Relaxed crystal structures

VPdCuP2 (P21/m), relaxed in r2SCAN+rVV10:
{"group": "P2_1/m", "cell": {"a": 6.199, "b": 3.138, "c": 7.22, "beta": 107.11}, "sites": [["V", "2e", 0.1833, 0.25, 0.4859], ["Pd", "2e", 0.1901, 0.25, 0.1006], ["Cu", "2e", 0.4342, 0.25, 0.8567], ["P", "2e", 0.0327, 0.25, 0.751], ["P", "2e", 0.5206, 0.25, 0.3734]]}

VPdCuP2 (P21/m), relaxed in r2SCAN+rVV10:
{"group": "P2_1/m", "cell": {"a": 6.14, "b": 3.215, "c": 7.228, "beta": 106.15}, "sites": [["V", "2e", 0.1764, 0.25, 0.4734], ["Cu", "2e", 0.1708, 0.25, 0.0988], ["Pd", "2e", 0.4252, 0.25, 0.8467], ["P", "2e", 0.0203, 0.25, 0.7535], ["P", "2e", 0.5223, 0.25, 0.375]]}

VPdCuP2 (C2/m), relaxed in r2SCAN+rVV10:
{"group": "C2/m", "cell": {"a": 14.405, "b": 3.343, "c": 6.024, "beta": 105.17}, "sites": [["V", "2a", 0, 0, 0], ["V", "2c", 0, 0, 0.5], ["P", "4i", 0.137, 0, 0.8167], ["P", "4i", 0.5675, 0, 0.3069], ["Pd", "4i", 0.6861, 0, 0.1035], ["Cu", "4i", 0.1834, 0, 0.4762]]}

VPdCuP2 (Pnma), relaxed in r2SCAN+rVV10:
{"group": "Pnma", "cell": {"a": 8.926, "b": 3.285, "c": 9.402}, "sites": [["V", "4c", 0.0318, 0.25, 0.1379], ["Pd", "4c", 0.3614, 0.25, 0.0735], ["Cu", "4c", 0.2116, 0.25, 0.808], ["P", "4c", 0.3228, 0.25, 0.5022], ["P", "4c", 0.4682, 0.25, 0.816]]}

VPdCuP2 (P-4m2), relaxed in r2SCAN+rVV10:
{"group": "P-4m2", "cell": {"a": 3.869, "c": 5.386}, "sites": [["V", "1a", 0, 0, 0], ["Pd", "1b", 0.5, 0.5, 0], ["Cu", "1d", 0, 0, 0.5], ["P", "2g", 0, 0.5, 0.2578]]}

VPdCuP2 (P-4m2), relaxed in r2SCAN+rVV10:
{"group": "P-4m2", "cell": {"a": 3.739, "c": 5.709}, "sites": [["V", "1a", 0, 0, 0], ["Cu", "1b", 0.5, 0.5, 0], ["Pd", "1d", 0, 0, 0.5], ["P", "2g", 0, 0.5, 0.239]]}

VPdCuP2 (Pmm2), relaxed in r2SCAN+rVV10:
{"group": "Pmm2", "cell": {"a": 3.135, "b": 3.376, "c": 6.515}, "sites": [["P", "1a", 0, 0, 0], ["V", "1d", 0.5, 0.5, 0.1363], ["P", "1b", 0, 0.5, 0.4075], ["Pd", "1c", 0.5, 0, 0.5167], ["Cu", "1b", 0, 0.5, 0.7602]]}

VPdCuP2 (Pmn21), relaxed in r2SCAN+rVV10:
{"group": "Pmn2_1", "cell": {"a": 3.195, "b": 13.831, "c": 6.142}, "sites": [["P", "2a", 0, 0.0348, 0.118], ["Cu", "2a", 0, 0.0796, 0.4967], ["Pd", "2a", 0, 0.9, 0.3554], ["Pd", "2a", 0, 0.2046, 0.1635], ["Cu", "2a", 0, 0.778, 0.0263], ["P", "2a", 0, 0.7205, 0.4002], ["P", "2a", 0, 0.3355, 0.4104], ["V", "2a", 0, 0.3986, 0.0308], ["V", "2a", 0, 0.5927, 0.1526], ["P", "2a", 0, 0.5272, 0.7768]]}

VPdCuP2 (Pnma), relaxed in r2SCAN+rVV10:
{"group": "Pnma", "cell": {"a": 11.705, "b": 3.173, "c": 7.283}, "sites": [["V", "4c", 0.8396, 0.25, 0.0613], ["Pd", "4c", 0.8469, 0.25, 0.6745], ["Cu", "4c", 0.9665, 0.25, 0.3713], ["P", "4c", 0.7637, 0.25, 0.3699], ["P", "4c", 0.0131, 0.25, 0.8687]]}

VPdCuP2 (Pnma), relaxed in r2SCAN+rVV10:
{"group": "Pnma", "cell": {"a": 23.491, "b": 3.168, "c": 7.258}, "sites": [["V", "4c", 0.0453, 0.25, 0.4351], ["V", "4c", 0.2052, 0.75, 0.3095], ["Pd", "4c", 0.0481, 0.25, 0.0503], ["Pd", "4c", 0.2025, 0.75, 0.6977], ["Cu", "4c", 0.1087, 0.25, 0.7434], ["Cu", "4c", 0.1414, 0.75, -0.0003], ["P", "4c", 0.0086, 0.25, 0.7423], ["P", "4c", 0.2432, 0.75, 0.0006], ["P", "4c", 0.1314, 0.25, 0.2391], ["P", "4c", 0.12, 0.75, 0.5024]]}

VPdCuP2 (Pmn21), relaxed in r2SCAN+rVV10:
{"group": "Pmn2_1", "cell": {"a": 3.271, "b": 55.801, "c": 6.073}, "sites": [["P", "2a", 0, 0.0085, 0.1069], ["Cu", "2a", 0, 0.0199, 0.491], ["Pd", "2a", 0, 0.9753, 0.3468], ["Pd", "2a", 0, 0.0511, 0.1615], ["Cu", "2a", 0, 0.944, 0.0173], ["P", "2a", 0, 0.9327, 0.4013], ["P", "2a", 0, 0.0843, 0.4012], ["Cu", "2a", 0, 0.0957, 0.0176], ["Pd", "2a", 0, 0.8995, 0.1621], ["Pd", "2a", 0, 0.1269, 0.3473], ["Cu", "2a", 0, 0.8682, 0.4922], ["P", "2a", 0, 0.8569, 0.1083], ["P", "2a", 0, 0.1602, 0.1084], ["Cu", "2a", 0, 0.1715, 0.4917], ["Pd", "2a", 0, 0.8237, 0.347], ["Pd", "2a", 0, 0.2026, 0.1616], ["Cu", "2a", 0, 0.7926, 0.0146], ["P", "2a", 0, 0.7808, 0.3991], ["P", "2a", 0, 0.2363, 0.3989], ["Cu", "2a", 0, 0.247, 0.0152], ["Pd", "2a", 0, 0.748, 0.1572], ["Pd", "2a", 0, 0.2778, 0.3493], ["Cu", "2a", 0, 0.7177, 0.4909], ["P", "2a", 0, 0.7034, 0.118], ["P", "2a", 0, 0.3107, 0.1119], ["V", "2a", 0, 0.3255, 0.4911], ["V", "2a", 0, 0.6714, 0.3656], ["P", "2a", 0, 0.6588, 0.7424], ["P", "2a", 0, 0.3577, 0.7632], ["V", "2a", 0, 0.6271, 1.0022], ["V", "2a", 0, 0.6237, 0.5039], ["P", "2a", 0, 0.3912, 0.2559], ["P", "2a", 0, 0.5921, 0.2488], ["V", "2a", 0, 0.4248, 0.5026], ["V", "2a", 0, 0.4245, 1.0025], ["P", "2a", 0, 0.5587, 0.752], ["P", "2a", 0, 0.4582, 0.7533], ["V", "2a", 0, 0.5251, 1.0024], ["V", "2a", 0, 0.5251, 0.5025], ["P", "2a", 0, 0.4915, 0.2523]]}

PdCuP (P-62m), relaxed in r2SCAN+rVV10:
{"group": "P-62m", "cell": {"a": 6.076, "c": 3.766}, "sites": [["Cu", "3f", 0.2503, 0, 0], ["Pd", "3g", 0.5971, 0, 0.5], ["P", "2c", "1/3", "2/3", 0], ["P", "1b", 0, 0, 0.5]]}

VPdCuP2 (P21/m), relaxed in r2SCAN+rVV10:
{"group": "P2_1/m", "cell": {"a": 12.162, "b": 3.069, "c": 4.579, "beta": 128.64}, "sites": [["V", "2e", 0.8729, 0.25, 0.1286], ["P", "2e", 0.9484, 0.25, 0.7478], ["P", "2e", 0.3246, 0.25, 0.2065], ["Pd", "2e", 0.2632, 0.25, 0.6112], ["Cu", "2e", 0.5285, 0.25, 0.2755]]}
